Relaxed structures from a DFT study of the reaction Si-O + H2O → Si-OH + H-O of one molecule with one Si-O bond in organosilicate glass (SiCOH) with CH2 as a quarter of its bridges (modelled as Si32C16O48H32)

They can include metastable forms, forms that only their symmetry keeps from distorting, and reference structures, such as a clean host or a free molecule. Many lattices were held, and may come from another functional. Learned potentials proposed many of the starting structures, and made any amorphous part.

A cell of the film after the reaction (16 C, 34 H, 49 O and 32 Si atoms), relaxed in r2SCAN+rVV10:
131
Lattice="11.8382 0.1619 0.2626 0.1612 11.999 0.07 0.2624 0.0721 12.0268" pbc="T T T"
C 1.312 0.266 0.048
H 0.429 11.931 0.189
C 9.682 9.914 0.304
O 7.223 6.424 0.392
O 7.911 3.973 0.477
O 9.583 7.273 0.611
H 9.667 10.945 0.676
O 4.795 1.346 0.846
H 1.559 0.787 0.981
H 7.462 11.61 0.988
O 2.838 9.801 1.052
H 3.938 3.595 1.447
Si 7.625 5.255 1.475
Si 9.117 8.583 1.499
Si 6.194 9.624 1.581
H 7.257 2.518 1.799
O 7.511 8.701 1.847
C 6.81 11.348 1.83
H 9.971 5.228 2.063
Si 5.636 0.835 2.159
H 0.884 4.488 2.204
O 6.31 5.019 2.373
C 3.897 3.827 2.518
H 3.692 4.909 2.589
H 2.848 7.155 2.55
O 4.957 9.314 2.602
Si 3.33 9.501 2.559
C 6.655 2.254 2.673
C 9.063 5.376 2.668
H 7.486 11.248 2.697
H 1.407 8.12 2.828
O 2.272 1.428 3.051
C 0.882 3.923 3.145
C 2.458 8.005 3.13
Si 5.651 3.743 3.178
H 8.941 4.436 3.24
C 9.88 8.358 3.185
H 10.966 8.513 3.159
H 11.898 3.359 3.344
O 4.668 0.485 3.44
Si 2.488 3.033 3.382
O 2.841 10.768 3.448
H 7.345 1.973 3.471
Si 3.106 0.254 3.843
Si 9.631 6.647 3.935
H 9.474 9.123 3.86
O 11.114 6.174 4.449
Si 0.536 5.068 4.549
O 1.83 5.992 4.893
Si 2.482 7.474 4.882
O 2.904 3.135 4.965
C 5.883 4.063 5.008
H 6.841 4.613 5.025
H 6.711 0.735 5.088
H 5.121 4.783 5.347
O 8.717 6.637 5.305
O 4.024 7.41 5.408
H 8.096 1.767 5.482
C 2.758 0.424 5.633
H 1.697 0.163 5.754
H 8.978 10.671 5.8
C 7.17 1.333 5.886
O 0.237 4.202 5.9
O 1.665 8.459 5.878
O 6.536 7.712 6.115
Si 3.064 2.129 6.236
Si 6.058 2.761 6.328
H 3.48 11.671 6.256
Si 7.945 7.112 6.643
Si 5.009 7.953 6.556
O 4.575 2.259 6.818
C 9.168 11.007 6.832
H 10.041 11.678 6.763
O 4.764 9.517 6.885
Si 7.603 0.155 7.242
O 1.961 2.669 7.308
Si 0.955 3.941 7.324
Si 0.976 8.827 7.291
O 11.22 9.027 7.301
O 8.74 8.262 7.458
O 6.801 3.428 7.621
O 7.652 5.91 7.699
O 1.456 10.313 7.745
O 6.382 11.38 7.675
O 1.82 5.238 7.802
Si 9.74 9.508 7.77
O 4.715 7.182 7.933
Si 5.156 10.475 8.142
O 1.378 7.734 8.432
O 3.828 11.322 8.486
O 8.059 0.968 8.584
Si 7.006 4.696 8.57
O 11.616 3.853 8.674
Si 2.285 11.026 8.956
Si 1.746 6.269 9.062
O 5.549 5.081 9.197
O 1.506 0.482 9.29
Si 4.755 6.472 9.365
O 5.616 9.649 9.449
O 9.877 9.819 9.371
H 3.785 2.396 9.529
O 7.947 4.336 9.826
O 3.211 6.299 9.81
Si 7.669 0.874 10.143
Si 11.713 4.089 10.289
C 0.525 5.652 10.31
H 2.912 9.045 10.259
O 6.098 1.097 10.415
C 2.27 9.92 10.418
O 5.595 7.314 10.487
Si 1.783 1.461 10.602
C 3.497 2.188 10.568
O 0.751 2.718 10.645
H 11.469 6.455 10.566
O 7.864 8.788 10.587
H 1.253 9.549 10.595
Si 6.241 8.805 10.668
Si 8.99 9.977 10.725
O 8.195 11.391 10.736
O 8.514 1.989 10.954
Si 8.705 3.597 11.048
O 10.256 3.99 10.962
H 3.476 3.155 11.088
Si 4.743 1.061 11.311
H 0.949 5.756 11.317
O 4.315 11.545 11.407
Si 2.873 10.895 11.849
H 6.696 6.346 11.874
H 9.153 7.073 12.008
O 5.867 9.369 12.122
H 10.992 9.724 12.129

A cell of the film after the gas was taken out (16 C, 32 H, 48 O and 32 Si atoms), relaxed in r2SCAN+rVV10:
128
Lattice="11.8382 0.1619 0.2626 0.1612 11.999 0.07 0.2624 0.0721 12.0268" pbc="T T T"
C 9.364 9.123 0.276
O 8.03 4.051 0.489
O 4.736 1.418 0.83
H 9.784 10.016 0.759
H 1.305 0.928 0.888
O 8.292 6.597 0.951
O 2.316 9.815 0.993
H 7.378 11.511 1.074
H 4.053 3.849 1.392
Si 8.468 8.098 1.579
Si 5.833 9.682 1.559
H 7.224 2.469 1.747
Si 7.997 5.167 1.671
C 6.63 11.325 1.854
O 6.973 8.605 1.973
H 1.035 4.847 2.145
Si 5.543 0.879 2.154
O 6.544 5.11 2.382
C 4.015 4.051 2.47
H 10.243 4.802 2.484
H 2.412 7.355 2.491
O 4.522 9.494 2.493
Si 2.905 9.66 2.49
C 6.625 2.273 2.644
H 3.846 5.138 2.569
H 0.183 3.448 2.818
H 7.21 11.138 2.775
O 2.264 1.691 2.902
C 0.966 4.189 3.021
C 9.277 4.95 2.99
H 10.483 8.308 2.955
Si 5.754 3.856 3.14
H 1.03 8.281 3.06
C 9.442 8.031 3.174
C 2.117 8.167 3.174
Si 2.561 3.27 3.286
O 2.499 11.025 3.267
O 4.533 0.533 3.404
H 7.321 1.977 3.434
H 9.098 4.043 3.582
Si 2.936 0.433 3.716
H 9.056 8.818 3.836
Si 9.569 6.42 4.116
Si 0.552 5.16 4.529
O 11.123 6.319 4.621
O 2.935 3.286 4.884
O 1.836 6.059 4.938
Si 2.393 7.575 4.88
C 5.954 4.099 4.991
H 6.833 0.764 5.116
H 6.923 4.621 5.063
H 5.202 4.83 5.329
O 3.968 7.532 5.284
C 2.553 0.585 5.498
O 8.614 6.389 5.452
H 1.469 0.438 5.599
H 8.175 1.794 5.636
O 0.245 4.129 5.753
O 1.619 8.532 5.928
H 8.855 10.652 5.863
C 7.214 1.364 5.955
Si 3.034 2.236 6.127
H 3.191 11.77 6.117
O 6.428 7.623 6.154
Si 6.049 2.771 6.3
Si 4.897 7.958 6.527
O 4.557 2.214 6.672
Si 7.819 7.011 6.719
O 4.698 9.531 6.843
H 9.932 11.621 6.844
C 9.044 10.968 6.901
Si 0.895 3.976 7.223
Si 7.516 0.145 7.319
O 2.028 2.822 7.266
Si 0.84 8.912 7.281
O 11.095 9.033 7.254
O 8.646 8.195 7.429
O 6.653 3.424 7.67
O 1.574 5.375 7.693
O 1.246 10.436 7.681
O 6.248 11.423 7.662
Si 9.615 9.442 7.785
O 7.501 5.898 7.851
O 4.463 7.162 7.86
Si 4.988 10.539 8.082
O 3.652 11.408 8.343
O 11.536 3.793 8.52
O 1.226 7.856 8.459
O 7.97 0.853 8.723
Si 6.798 4.674 8.655
Si 2.117 11.155 8.859
Si 1.504 6.342 8.997
O 1.383 0.63 9.187
O 5.317 5.088 9.191
Si 4.495 6.471 9.317
H 3.813 2.268 9.444
O 9.743 9.634 9.405
O 5.308 9.743 9.44
O 2.95 6.264 9.762
O 7.684 4.26 9.932
Si 11.57 4.088 10.125
H 11.099 6.455 10.218
H 2.682 9.177 10.202
Si 7.596 0.703 10.285
C 2.046 10.06 10.324
C 12.018 5.877 10.398
O 5.249 7.371 10.432
O 7.533 8.754 10.408
H 1.014 9.701 10.436
O 6 0.731 10.503
Si 1.719 1.579 10.507
C 3.498 2.147 10.49
O 0.807 2.925 10.529
Si 5.929 8.826 10.603
O 10.127 3.749 10.733
Si 8.798 9.729 10.73
H 3.547 3.144 10.945
O 8.324 11.283 10.914
O 8.263 1.929 11.107
Si 8.576 3.523 11.051
H 0.463 5.886 11.182
Si 4.634 0.985 11.35
O 4.062 11.548 11.595
Si 2.545 10.977 11.821
C 1.334 0.49 11.971
H 10.493 8.569 12.035
O 5.64 9.417 12.063
H 12.099 0.416 12.229
